Relaxed structures from a DFT study of Al(N(CH3)2)2Cl adsorbed on Al-terminated Al3Ti(110)

They can include metastable forms and reference structures, such as a clean host or a free molecule. Learned potentials proposed many of the starting structures, and made any amorphous part.

A slab (Al67C4ClH12N2Ti18), relaxed in rev-vdW-DF2 with the first 48 atoms held:
104
Lattice="10.842 0 0 -2.7105 12.9145 0 0 0 25" pbc="T T F"
Al 1.355 2.152 6
Al 4.066 2.152 6
Al 6.776 2.152 6
Al 9.487 2.152 6
Al -1.355 6.457 6
Al 1.355 6.457 6
Al 4.066 6.457 6
Al 6.776 6.457 6
Al -1.355 10.762 6
Al 1.355 10.762 6
Al 4.066 10.762 6
Al 6.776 10.762 6
Al 0 0 7.355
Ti 2.711 0 7.355
Al 5.421 0 7.355
Ti 8.132 0 7.355
Ti 0 4.305 7.355
Al 2.71 4.305 7.355
Ti 5.421 4.305 7.355
Al 8.132 4.305 7.355
Al 0 8.61 7.355
Ti 2.711 8.61 7.355
Al 5.421 8.61 7.355
Ti 8.131 8.61 7.355
Al 1.355 2.152 8.71
Al 4.066 2.152 8.71
Al 6.776 2.152 8.71
Al 9.487 2.152 8.71
Al -1.355 6.457 8.71
Al 1.355 6.457 8.71
Al 4.066 6.457 8.71
Al 6.776 6.457 8.71
Al -1.355 10.762 8.71
Al 1.355 10.762 8.71
Al 4.066 10.762 8.71
Al 6.776 10.762 8.71
Ti 0 0 10.066
Al 2.711 0 10.066
Ti 5.421 0 10.066
Al 8.132 0 10.066
Al 0 4.305 10.066
Ti 2.71 4.305 10.066
Al 5.421 4.305 10.066
Ti 8.132 4.305 10.066
Ti 0 8.61 10.066
Al 2.711 8.61 10.066
Ti 5.421 8.61 10.066
Al 8.131 8.61 10.066
Al 1.358 2.147 11.413
Al 4.071 2.15 11.411
Al 6.783 2.159 11.409
Al 9.492 2.153 11.413
Al 1.352 6.456 11.37
Al 4.063 6.452 11.407
Al 6.774 6.458 11.369
Al 9.481 6.464 11.447
Al -1.361 10.756 11.449
Al 1.352 10.763 11.372
Al 4.063 10.767 11.405
Al 6.774 10.762 11.366
Ti 8.135 0.001 12.781
Ti 0.011 4.311 12.786
Ti 5.425 4.31 12.78
Ti 2.7 8.61 12.765
Ti 8.106 8.609 12.802
Ti 0.012 12.902 12.787
Al 5.382 8.608 12.902
Al 5.434 0.022 12.954
Al 2.722 4.281 12.957
Al 8.14 4.348 12.995
Al -0.013 8.611 12.974
Al -2.702 12.874 12.998
Al 1.39 6.434 13.986
Al 6.732 6.5 13.975
Al 6.733 10.72 13.971
Al 1.39 10.784 13.988
Al 1.359 2.143 14.067
Al 4.07 2.148 14.069
Al 6.787 2.158 14.063
Al 9.497 2.162 14.064
Al 4.061 6.462 14.062
Al 4.062 10.757 14.059
Al -1.325 6.459 14.224
Al -1.326 10.762 14.227
Al 8.335 8.608 15.64
N 9.321 6.926 16.176
N -1.529 10.294 16.178
H 7.48 5.847 16.394
H 0.482 7.623 16.396
H 0.478 9.612 16.41
H 7.463 11.362 16.387
H 8.946 4.944 16.861
C 8.465 5.938 16.878
C -0.245 6.988 16.918
C -0.257 10.242 16.928
C 8.447 11.278 16.875
H -1.921 12.276 16.859
H 0.194 5.977 17.006
Cl 6.613 8.603 17.012
H 0.174 11.256 17.018
H 8.292 6.243 17.923
H -0.397 7.385 17.937
H -0.412 9.844 17.946
H 8.271 10.973 17.919

A slab (Al67C4ClH12N2Ti18), relaxed in rev-vdW-DF2 with the first 48 atoms held:
104
Lattice="10.842 0 0 -2.7105 12.9145 0 0 0 25" pbc="T T F"
Al 1.355 2.152 6
Al 4.066 2.152 6
Al 6.776 2.152 6
Al 9.487 2.152 6
Al -1.355 6.457 6
Al 1.355 6.457 6
Al 4.066 6.457 6
Al 6.776 6.457 6
Al -1.355 10.762 6
Al 1.355 10.762 6
Al 4.066 10.762 6
Al 6.776 10.762 6
Al 0 0 7.355
Ti 2.711 0 7.355
Al 5.421 0 7.355
Ti 8.132 0 7.355
Ti 0 4.305 7.355
Al 2.71 4.305 7.355
Ti 5.421 4.305 7.355
Al 8.132 4.305 7.355
Al 0 8.61 7.355
Ti 2.711 8.61 7.355
Al 5.421 8.61 7.355
Ti 8.131 8.61 7.355
Al 1.355 2.152 8.71
Al 4.066 2.152 8.71
Al 6.776 2.152 8.71
Al 9.487 2.152 8.71
Al -1.355 6.457 8.71
Al 1.355 6.457 8.71
Al 4.066 6.457 8.71
Al 6.776 6.457 8.71
Al -1.355 10.762 8.71
Al 1.355 10.762 8.71
Al 4.066 10.762 8.71
Al 6.776 10.762 8.71
Ti 0 0 10.066
Al 2.711 0 10.066
Ti 5.421 0 10.066
Al 8.132 0 10.066
Al 0 4.305 10.066
Ti 2.71 4.305 10.066
Al 5.421 4.305 10.066
Ti 8.132 4.305 10.066
Ti 0 8.61 10.066
Al 2.711 8.61 10.066
Ti 5.421 8.61 10.066
Al 8.131 8.61 10.066
Al 4.068 2.141 11.386
Al 6.774 2.156 11.363
Al 9.481 2.163 11.377
Al 1.356 6.456 11.355
Al 4.065 6.459 11.399
Al 6.775 6.466 11.388
Al -1.354 10.761 11.42
Al 1.351 10.758 11.412
Al 4.065 10.759 11.409
Al 6.779 10.767 11.413
Al 1.351 2.153 11.453
Al -1.35 6.459 11.455
Ti 2.714 0.009 12.802
Ti 8.123 0.011 12.765
Ti -0.009 4.298 12.771
Ti 5.424 4.304 12.762
Ti 2.708 8.602 12.78
Ti 8.126 8.601 12.803
Al 2.729 4.261 12.881
Al 8.124 4.335 12.941
Al 2.704 12.88 12.946
Al 0.015 0.05 13.049
Al -0.01 8.573 13.011
Al 5.415 8.625 12.957
Al 1.388 6.406 13.934
Al 4.083 2.133 14.017
Al 6.731 2.144 13.983
Al 9.418 2.109 14.044
Al 4.072 6.455 14.037
Al 6.757 6.476 14.022
Al -1.361 10.762 14.074
Al 1.345 10.76 14.067
Al 4.067 10.764 14.066
Al 6.774 10.767 14.064
Al 1.405 2.279 14.261
Al 9.483 6.444 14.261
Al -0.279 4.147 15.488
H 2.567 4.716 15.949
N 1.245 3.06 16.185
N -1.028 5.838 16.226
Cl 8.97 2.695 16.443
H 0.918 6.714 16.419
H 7.8 5.211 16.519
C 2.388 3.877 16.639
H 3.316 3.276 16.682
H 0.32 1.239 16.817
C -0.05 6.682 16.949
C 8.571 5.802 17.029
H -0.414 7.721 17.034
C 1.083 1.95 17.156
H 8.19 6.829 17.174
H 2.042 1.411 17.252
H 2.198 4.281 17.651
H 8.752 5.35 18.02
H 0.131 6.289 17.965
H 0.791 2.326 18.152

A slab (Al67C4ClH12N2Ti18), relaxed in rev-vdW-DF2 with the first 48 atoms held:
104
Lattice="10.842 0 0 -2.7105 12.9145 0 0 0 25" pbc="T T F"
Al 1.355 2.152 6
Al 4.066 2.152 6
Al 6.776 2.152 6
Al 9.487 2.152 6
Al -1.355 6.457 6
Al 1.355 6.457 6
Al 4.066 6.457 6
Al 6.776 6.457 6
Al -1.355 10.762 6
Al 1.355 10.762 6
Al 4.066 10.762 6
Al 6.776 10.762 6
Al 0 0 7.355
Ti 2.711 0 7.355
Al 5.421 0 7.355
Ti 8.132 0 7.355
Ti 0 4.305 7.355
Al 2.71 4.305 7.355
Ti 5.421 4.305 7.355
Al 8.132 4.305 7.355
Al 0 8.61 7.355
Ti 2.711 8.61 7.355
Al 5.421 8.61 7.355
Ti 8.131 8.61 7.355
Al 1.355 2.152 8.71
Al 4.066 2.152 8.71
Al 6.776 2.152 8.71
Al 9.487 2.152 8.71
Al -1.355 6.457 8.71
Al 1.355 6.457 8.71
Al 4.066 6.457 8.71
Al 6.776 6.457 8.71
Al -1.355 10.762 8.71
Al 1.355 10.762 8.71
Al 4.066 10.762 8.71
Al 6.776 10.762 8.71
Ti 0 0 10.066
Al 2.711 0 10.066
Ti 5.421 0 10.066
Al 8.132 0 10.066
Al 0 4.305 10.066
Ti 2.71 4.305 10.066
Al 5.421 4.305 10.066
Ti 8.132 4.305 10.066
Ti 0 8.61 10.066
Al 2.711 8.61 10.066
Ti 5.421 8.61 10.066
Al 8.131 8.61 10.066
Al 4.066 2.149 11.354
Al 6.777 2.15 11.355
Al 1.357 2.164 11.432
Al 9.486 2.164 11.431
Al -1.354 6.454 11.403
Al 1.354 6.454 11.405
Al 4.064 6.461 11.403
Al 6.778 6.462 11.402
Al -1.356 10.765 11.412
Al 1.351 10.753 11.41
Al 4.07 10.756 11.41
Al 6.777 10.768 11.41
Ti 2.72 0.005 12.774
Ti 8.123 0.006 12.773
Ti 0 4.289 12.848
Ti 5.422 4.305 12.752
Ti 2.711 8.601 12.79
Ti 8.131 8.611 12.789
Al 2.726 4.289 12.908
Al 8.117 4.285 12.911
Al 2.71 12.854 12.93
Al -0.001 8.593 12.989
Al 5.422 8.618 12.965
Al 0.001 0.099 13.062
Al 4.119 2.119 13.952
Al 6.724 2.118 13.954
Al 4.072 6.457 14.049
Al 6.773 6.46 14.049
Al 1.365 6.427 14.05
Al 9.478 6.427 14.051
Al -1.355 10.778 14.059
Al 1.348 10.76 14.069
Al 4.071 10.762 14.07
Al 6.778 10.781 14.057
Al 1.472 2.187 14.191
Al 9.372 2.18 14.189
Al -0.004 3.847 15.771
H 2.719 4.501 15.953
H 8.097 4.458 15.973
N 1.568 2.709 16.151
N 9.282 2.687 16.151
H 7.191 3.001 16.469
H 3.656 3.066 16.453
H 0.977 0.715 16.644
H 9.918 0.702 16.618
C 8.153 3.541 16.578
C 2.684 3.587 16.565
H 8.245 1.073 17.046
C 1.611 1.521 17.031
C 9.268 1.489 17.018
H 2.643 1.128 17.059
Cl -0.019 5.409 17.305
H 8.273 3.831 17.636
H 2.565 3.882 17.621
H 9.575 1.73 18.05
H 1.304 1.768 18.062
